Relaxed point defects in AlNbAs4K4 (I222)

Each is one defect in a periodic cell, named by the atoms that it adds and removes. Nearby atoms may have rearranged, and its site needn't be the most stable one. Unless it was free, the lattice is the bulk crystal's, which may come from another functional.

One interstitial H atom (Al5As20HK20Nb5, charge +1), loosely relaxed in r2SCAN+rVV10:
51
Lattice="-3.6461 6.667 9.319 3.6461 6.667 -9.319 -10.9384 6.667 -3.1063" pbc="T T T"
K -4.775 11.179 -10.906
Nb -7.299 13.27 -9.255
As -2.31 8.065 -7.76
K 0.977 8.581 -7.802
As -5.931 11.938 -7.755
As -8.7 14.658 -7.811
K -2.545 11.357 -7.692
Nb -3.656 6.665 -6.207
Al -7.281 13.37 -6.18
As -5.011 8.064 -4.665
K -8.337 8.65 -4.66
K -4.739 11.37 -4.67
As -8.634 11.948 -4.663
As -5.94 14.774 -4.65
K -9.881 15.311 -4.69
K 1.055 4.624 -4.592
As -2.28 5.292 -4.647
K -1.168 8.669 -4.602
As -1.39 11.978 -4.597
Al -3.673 6.658 -3.091
Nb -7.288 13.353 -3.102
K -1.086 4.745 -1.567
H -8.242 7.199 -1.551
K -6.021 8.805 -1.577
As -5.846 12.051 -1.561
As -8.737 14.644 -1.564
As -5.136 5.363 -1.531
As -2.309 8.042 -1.521
As -9.462 8.072 -1.544
K -9.87 11.395 -1.526
K -2.529 11.364 -1.498
K -4.73 15.391 -1.515
Nb -3.688 6.66 0.023
Al -7.301 13.333 0.003
K -12.043 11.326 1.531
K -4.75 11.369 1.54
K -9.842 15.278 1.521
As -2.329 5.227 1.553
As -5.012 8.057 1.596
K -1.141 8.611 1.593
K -8.334 8.672 1.644
As -8.674 11.948 1.553
As -1.328 11.942 1.571
Al -3.648 6.642 3.132
As -2.237 8.006 4.674
K -6.192 8.647 4.675
K -9.84 11.398 4.693
As -13.164 11.962 4.675
Nb -3.624 6.679 6.239
Al -14.55 13.314 6.196
As -4.947 8.099 7.818

One interstitial H atom (Al5As20HK20Nb5, charge -1), loosely relaxed in r2SCAN+rVV10:
51
Lattice="-3.6461 6.667 9.319 3.6461 6.667 -9.319 -10.9384 6.667 -3.1063" pbc="T T T"
K -4.806 11.348 -10.893
Nb -7.302 13.359 -9.235
K -2.633 11.396 -7.895
As -2.256 8.118 -7.777
K 1.152 8.612 -7.835
As -5.947 11.944 -7.697
As -8.697 14.73 -7.698
Nb -3.584 6.704 -6.225
Al -7.306 13.357 -6.158
As -1.785 12.247 -4.885
As -2.114 5.436 -4.686
As -5.064 8.013 -4.717
K -8.555 8.537 -4.667
K -4.863 11.297 -4.68
K -9.834 15.326 -4.679
K 1.174 4.633 -4.58
K -1.058 8.976 -4.647
As -8.632 11.919 -4.599
As -5.942 14.756 -4.602
Al -3.624 6.698 -3.164
Nb -7.286 13.349 -3.07
Al -10.902 6.674 -3.043
K -6.227 8.692 -1.664
K -1.094 4.641 -1.602
As -5.022 5.302 -1.646
As -2.255 8.075 -1.611
K -9.814 11.342 -1.517
K -2.472 11.415 -1.509
As -5.851 12.01 -1.544
As -8.702 14.686 -1.523
K -4.627 15.307 -1.528
As -9.551 8.059 -1.434
Nb -3.647 6.684 -0.094
Al -7.254 13.358 0.009
As -5.01 8.107 1.404
K -11.825 11.348 1.424
As -2.311 5.269 1.466
K -1.123 8.681 1.51
K -4.703 11.395 1.512
K -9.86 15.293 1.516
As -8.526 11.893 1.571
As -1.379 11.998 1.642
K -8.333 8.573 1.657
Al -3.719 6.664 2.971
As -2.257 7.943 4.528
K -6.168 8.826 4.625
K -9.939 11.403 4.653
As -13.273 11.921 4.789
H -3.08 4.824 5.543
Nb -3.651 6.444 5.954
As -4.895 7.948 7.72

One interstitial H atom (Al5As20HK20Nb5, atomic moments summing to 0.9 μB), relaxed in r2SCAN+rVV10:
51
Lattice="-3.6461 6.667 9.319 3.6461 6.667 -9.319 -10.9384 6.667 -3.1063" pbc="T T T"
K -4.819 11.201 -10.899
Nb -7.292 13.293 -9.216
K 1.014 8.559 -7.788
As -8.7 14.689 -7.759
As -2.302 8.062 -7.748
K -2.559 11.361 -7.698
As -5.909 11.931 -7.715
Nb -3.654 6.664 -6.201
Al -7.278 13.361 -6.169
As -5.019 8.059 -4.664
K -8.369 8.651 -4.67
K -4.74 11.375 -4.66
K -9.862 15.319 -4.677
K 1.089 4.647 -4.608
As -2.273 5.292 -4.645
K -1.144 8.672 -4.6
As -8.638 11.954 -4.637
As -1.4 11.975 -4.629
As -5.939 14.762 -4.625
Al -3.673 6.657 -3.095
Nb -7.288 13.35 -3.077
Al -10.921 19.96 -3.132
K -1.079 4.731 -1.572
H -8.233 7.184 -1.57
As -9.49 8.075 -1.585
K -6.056 8.791 -1.583
As -5.133 5.351 -1.541
As -2.303 8.042 -1.531
K -9.864 11.385 -1.522
K -2.51 11.373 -1.497
As -5.843 12.037 -1.535
As -8.738 14.651 -1.539
K -4.717 15.376 -1.507
Nb -3.687 6.657 0.009
Al -7.298 13.332 0.014
As -2.328 5.228 1.536
K -12.054 11.329 1.529
K -4.721 11.371 1.545
K -9.845 15.296 1.525
As -5.017 8.054 1.574
K -1.148 8.64 1.584
K -8.361 8.652 1.63
As -8.674 11.946 1.566
As -1.324 11.954 1.562
Al -3.649 6.646 3.117
As -2.236 8.022 4.641
As -13.174 11.968 4.648
K -6.192 8.642 4.668
K -9.853 11.386 4.696
Nb -3.624 6.681 6.207
As -4.945 8.09 7.8
